Relaxed structures from a DFT study of gaseous SiMe3(nPr); name: trimethyl(propyl)silane

They can include metastable forms and fragments. An ion may have rearranged or come apart. Learned potentials proposed many of the starting structures.

The neutral form of SiMe3(nPr) (6 C, 16 H and 1 Si atoms, singlet), relaxed in ωB97X-D3(BJ):
23
pbc="F F F"
Si -0.305 -0.949 -0.282
C 0 -1.794 1.365
H 0.054 -2.887 1.241
H 0.947 -1.462 1.818
H -0.811 -1.576 2.079
C 1.121 -1.319 -1.443
H 2.082 -0.983 -1.021
H 0.984 -0.816 -2.414
H 1.201 -2.401 -1.634
C -1.9 -1.593 -1.028
H -2.758 -1.39 -0.366
H -2.105 -1.115 -2
H -1.852 -2.681 -1.192
C 0.627 3.086 0.771
C 0.783 1.577 0.579
C -0.456 0.907 -0.029
H 0.43 3.588 -0.191
H -0.22 3.312 1.44
H 1.532 3.537 1.208
H 1.016 1.108 1.551
H 1.66 1.381 -0.063
H -1.337 1.098 0.613
H -0.692 1.371 -1.004

The cation of SiMe3(nPr) (6 C, 16 H and 1 Si atoms, charge +1, doublet), relaxed in ωB97X-D3(BJ):
23
pbc="F F F"
Si -0.481 -0.961 0.086
C 0.113 -0.982 1.829
H 0.232 -2.045 2.111
H 1.086 -0.493 1.966
H -0.621 -0.54 2.519
C 0.718 -1.455 -1.222
H 1.716 -1.02 -1.073
H 0.356 -1.212 -2.232
H 0.819 -2.555 -1.164
C -2.226 -1.493 -0.159
H -2.922 -0.959 0.507
H -2.559 -1.38 -1.201
H -2.285 -2.567 0.097
C 1.675 1.933 0.328
C 0.573 1.851 -0.724
C -0.701 1.201 -0.334
H 1.286 2.288 1.295
H 2.153 0.953 0.484
H 2.461 2.629 0.004
H 0.939 1.455 -1.686
H 0.232 2.886 -0.977
H -1.109 1.412 0.667
H -1.455 1.053 -1.12
